Relaxed crystal structures

Ba2V3O9 (Cc), relaxed in r2SCAN+U:
{"group": "Cc", "cell": {"a": 7.82, "b": 16.747, "c": 7.111, "beta": 120.21}, "sites": [["Ba", "4a", 0, 0.0479, 0], ["Ba", "4a", 0.0023, 0.375, 0.5007], ["V", "4a", 0.0011, 0.4165, 0.0009], ["V", "4a", 0.0009, 0.1632, 0.5023], ["V", "4a", 0.2186, 0.2452, 0.2188], ["O", "4a", 0.0056, 0.2164, 0.0121], ["O", "4a", 0.1145, 0.1022, 0.721], ["O", "4a", 0.1473, 0.3578, 0.2327], ["O", "4a", 0.1564, 0.4756, 0.9679], ["O", "4a", 0.1617, 0.2235, 0.4641], ["O", "4a", 0.3395, 0.2755, 0.0371], ["O", "4a", 0.3463, 0.025, 0.5359], ["O", "4a", 0.3565, 0.1417, 0.2681], ["O", "4a", 0.3884, 0.3985, 0.7851]]}

Ca2V3O9 (Cc), relaxed in r2SCAN+U:
{"group": "Cc", "cell": {"a": 7.348, "b": 15.931, "c": 6.758, "beta": 118.2}, "sites": [["Ca", "4a", 0, 0.0471, 0], ["Ca", "4a", 0.0019, 0.3838, 0.4914], ["V", "4a", 0.0179, 0.4203, 0.01], ["V", "4a", 0.0208, 0.1552, 0.5097], ["V", "4a", 0.2399, 0.2419, 0.224], ["O", "4a", 0.0223, 0.2066, 0.0182], ["O", "4a", 0.1188, 0.0921, 0.7404], ["O", "4a", 0.1557, 0.3588, 0.2526], ["O", "4a", 0.1797, 0.4861, 0.9803], ["O", "4a", 0.2089, 0.2127, 0.491], ["O", "4a", 0.3522, 0.2732, 0.0244], ["O", "4a", 0.3484, 0.0201, 0.5435], ["O", "4a", 0.3955, 0.1385, 0.2622], ["O", "4a", 0.4058, 0.4083, 0.7823]]}

Mg2V3O9 (Cc), relaxed in r2SCAN+U:
{"group": "Cc", "cell": {"a": 7.728, "b": 16.708, "c": 5.609, "beta": 110.1}, "sites": [["Mg", "4a", 0, 0.0374, 0], ["Mg", "4a", 0.0435, 0.4297, 0.458], ["V", "4a", -0.159, 0.4051, -0.1368], ["V", "4a", -0.1365, 0.1418, 0.4008], ["V", "4a", 0.0626, 0.2487, 0.0963], ["O", "4a", -0.1296, 0.2211, -0.1131], ["O", "4a", -0.0774, 0.0714, 0.6368], ["O", "4a", -0.0378, 0.3583, 0.1557], ["O", "4a", -0.0081, 0.4649, 0.7713], ["O", "4a", 0.0386, 0.2047, 0.4057], ["O", "4a", 0.1698, 0.3073, -0.1158], ["O", "4a", 0.181, 0.0313, 0.3903], ["O", "4a", 0.2162, 0.1486, 0.1023], ["O", "4a", 0.308, 0.4145, 0.6233]]}

Ra2V3O9 (Cc), relaxed in r2SCAN+U:
{"group": "Cc", "cell": {"a": 7.932, "b": 17.019, "c": 7.208, "beta": 119.97}, "sites": [["Ra", "4a", 0, 0.048, 0], ["Ra", "4a", 0.0025, 0.3757, 0.5019], ["V", "4a", 0.0015, 0.4136, 0.0019], ["V", "4a", 0.001, 0.1647, 0.5028], ["V", "4a", 0.2179, 0.2452, 0.2186], ["O", "4a", 0.0094, 0.2171, 0.0155], ["O", "4a", 0.1139, 0.1042, 0.7169], ["O", "4a", 0.1487, 0.3562, 0.2301], ["O", "4a", 0.1525, 0.4719, 0.9655], ["O", "4a", 0.1579, 0.2236, 0.4597], ["O", "4a", 0.3431, 0.2757, 0.0429], ["O", "4a", 0.3511, 0.0286, 0.54], ["O", "4a", 0.3563, 0.1437, 0.2738], ["O", "4a", 0.3895, 0.3963, 0.79]]}
